Relaxed crystal structures

LaVO4 (I41/a), relaxed in r2SCAN+U:
{"group": "I4_1/a", "origin": 2, "cell": {"a": 5.202, "c": 11.944}, "sites": [["La", "4b", 0, 0.25, 0.625], ["V", "4a", 0, 0.25, 0.125], ["O", "16f", 0.1274, 0.0024, 0.2025]]}

AgVO3 (R3m), relaxed in r2SCAN+U:
{"group": "R3m", "cell": {"a": 5.388, "c": 6.699}, "sites": [["Ag", "3a", 0, 0, 0], ["V", "3a", 0, 0, 0.4812], ["O", "9b", 0.1642, -0.1642, 0.3692]]}

NaVO3 (R3m), relaxed in r2SCAN+U:
{"group": "R3m", "cell": {"a": 5.309, "c": 6.675}, "sites": [["Na", "3a", 0, 0, 0], ["V", "3a", 0, 0, 0.4916], ["O", "9b", 0.1655, -0.1655, 0.3787]]}

Tm2V2O7 (Fd-3m), relaxed in r2SCAN+U:
{"group": "Fd-3m", "origin": 2, "cell": {"a": 9.903}, "sites": [["Tm", "16d", 0.5, 0.5, 0.5], ["V", "16c", 0, 0, 0], ["O", "48f", 0.3324, 0.125, 0.125], ["O", "8b", 0.375, 0.375, 0.375]]}

Tm2V2O7 (P-1), relaxed in r2SCAN+U:
{"group": "P-1", "cell": {"a": 5.687, "b": 7.19, "c": 8.068, "alpha": 83.93, "beta": 81.17, "gamma": 71.16}, "sites": [["Tm", "2i", 0.1787, 0.3503, 0.345], ["Tm", "2i", 0.2003, 0.8406, 0.8435], ["V", "2i", 0.2352, 0.8335, 0.4405], ["V", "2i", 0.2788, 0.311, 0.9035], ["O", "2i", 0.0535, 0.0845, 0.3502], ["O", "2i", 0.1161, 0.5546, 0.838], ["O", "2i", 0.0947, 0.6405, 0.4253], ["O", "2i", 0.1088, 0.1403, 0.9343], ["O", "2i", 0.4189, 0.3039, 0.084], ["O", "2i", 0.4464, 0.7981, 0.6036], ["O", "2i", 0.4872, 0.7734, 0.2491]]}

Tm2V2O7 (P21), relaxed in r2SCAN+U:
{"group": "P2_1", "cell": {"a": 7.384, "b": 5.196, "c": 12.813, "beta": 98.46}, "sites": [["Tm", "2a", 0.213, 0.228, 0.8675], ["Tm", "2a", 0.7343, 0.2503, 0.923], ["Tm", "2a", 0.1444, 0.75, 0.6078], ["Tm", "2a", 0.6389, 0.8412, 0.5623], ["V", "2a", 0.4699, 0.7467, 0.8811], ["V", "2a", 0.9713, 0.7472, 0.8763], ["V", "2a", 0.4267, 0.2612, 0.6818], ["V", "2a", 0.9059, 0.2777, 0.6742], ["O", "2a", 0.2279, 0.6298, 0.9111], ["O", "2a", 0.7223, 0.8302, 0.8856], ["O", "2a", 0.1731, 0.3597, 0.6948], ["O", "2a", 0.6737, 0.1428, 0.6834], ["O", "2a", 0.5586, 0.5307, 0.0213], ["O", "2a", 0.9541, 0.527, 0.0237], ["O", "2a", 0.49, 0.4023, 0.8182], ["O", "2a", 0.9215, 0.402, 0.8213], ["O", "2a", 0.3747, 0.9199, 0.771], ["O", "2a", 1.0128, 0.92, 0.7663], ["O", "2a", 0.4285, 0.544, 0.5912], ["O", "2a", 0.8614, 0.5652, 0.6151], ["O", "2a", 0.3572, 0.0459, 0.5718], ["O", "2a", 0.913, 0.0541, 0.5517]]}
